Relaxed crystal structures

BaRh2B2H (I4/mmm), relaxed in r2SCAN:
{"group": "I4/mmm", "cell": {"a": 3.879, "c": 11.099}, "sites": [["Ba", "2a", 0, 0, 0], ["H", "2b", 0, 0, 0.5], ["Rh", "4d", 0, 0.5, 0.25], ["B", "4e", 0, 0, 0.3275]]}

BaRh2B2H (I4mm), relaxed in r2SCAN:
{"group": "I4mm", "cell": {"a": 3.889, "c": 11.457}, "sites": [["Ba", "2a", 0, 0, 0], ["H", "2a", 0, 0, 0.4503], ["Rh", "4b", 0, 0.5, 0.2531], ["B", "2a", 0, 0, 0.3348], ["B", "2a", 0, 0, 0.6889]]}

BaIr2B2H (I4mm), relaxed in r2SCAN:
{"group": "I4mm", "cell": {"a": 3.924, "c": 11.441}, "sites": [["Ba", "2a", 0, 0, 0], ["H", "2a", 0, 0, 0.4509], ["Ir", "4b", 0, 0.5, 0.2536], ["B", "2a", 0, 0, 0.3357], ["B", "2a", 0, 0, 0.6907]]}

BaIr2B2H (P4/mmm), relaxed in r2SCAN:
{"group": "P4/mmm", "cell": {"a": 3.918, "c": 11.693}, "sites": [["Ba", "1a", 0, 0, 0], ["Ba", "1d", 0.5, 0.5, 0.5], ["H", "2h", 0.5, 0.5, 0.0712], ["B", "2h", 0.5, 0.5, 0.1795], ["Ir", "4i", 0, 0.5, 0.2559], ["B", "2g", 0, 0, 0.323]]}

KIr2B2H (P4/mmm), relaxed in r2SCAN:
{"group": "P4/mmm", "cell": {"a": 3.915, "c": 11.986}, "sites": [["K", "1a", 0, 0, 0], ["K", "1d", 0.5, 0.5, 0.5], ["H", "2h", 0.5, 0.5, 0.0801], ["B", "2h", 0.5, 0.5, 0.1837], ["Ir", "4i", 0, 0.5, 0.2605], ["B", "2g", 0, 0, 0.3116]]}

KIr2B2H (I4mm), relaxed in r2SCAN:
{"group": "I4mm", "cell": {"a": 3.907, "c": 11.728}, "sites": [["K", "2a", 0, 0, 0], ["H", "2a", 0, 0, 0.4364], ["Ir", "4b", 0, 0.5, 0.249], ["B", "2a", 0, 0, 0.3293], ["B", "2a", 0, 0, 0.6958]]}

KRh2B2H (P4/mmm), relaxed in r2SCAN:
{"group": "P4/mmm", "cell": {"a": 3.895, "c": 11.914}, "sites": [["K", "1a", 0, 0, 0], ["K", "1d", 0.5, 0.5, 0.5], ["H", "2h", 0.5, 0.5, 0.081], ["B", "2h", 0.5, 0.5, 0.1856], ["Rh", "4i", 0, 0.5, 0.2596], ["B", "2g", 0, 0, 0.3098]]}

KPt2B2H (P4/mmm), relaxed in r2SCAN:
{"group": "P4/mmm", "cell": {"a": 3.819, "c": 12.751}, "sites": [["K", "1a", 0, 0, 0], ["K", "1d", 0.5, 0.5, 0.5], ["H", "2h", 0.5, 0.5, 0.0736], ["B", "2h", 0.5, 0.5, 0.1692], ["Pt", "4i", 0, 0.5, 0.2535], ["B", "2g", 0, 0, 0.3302]]}
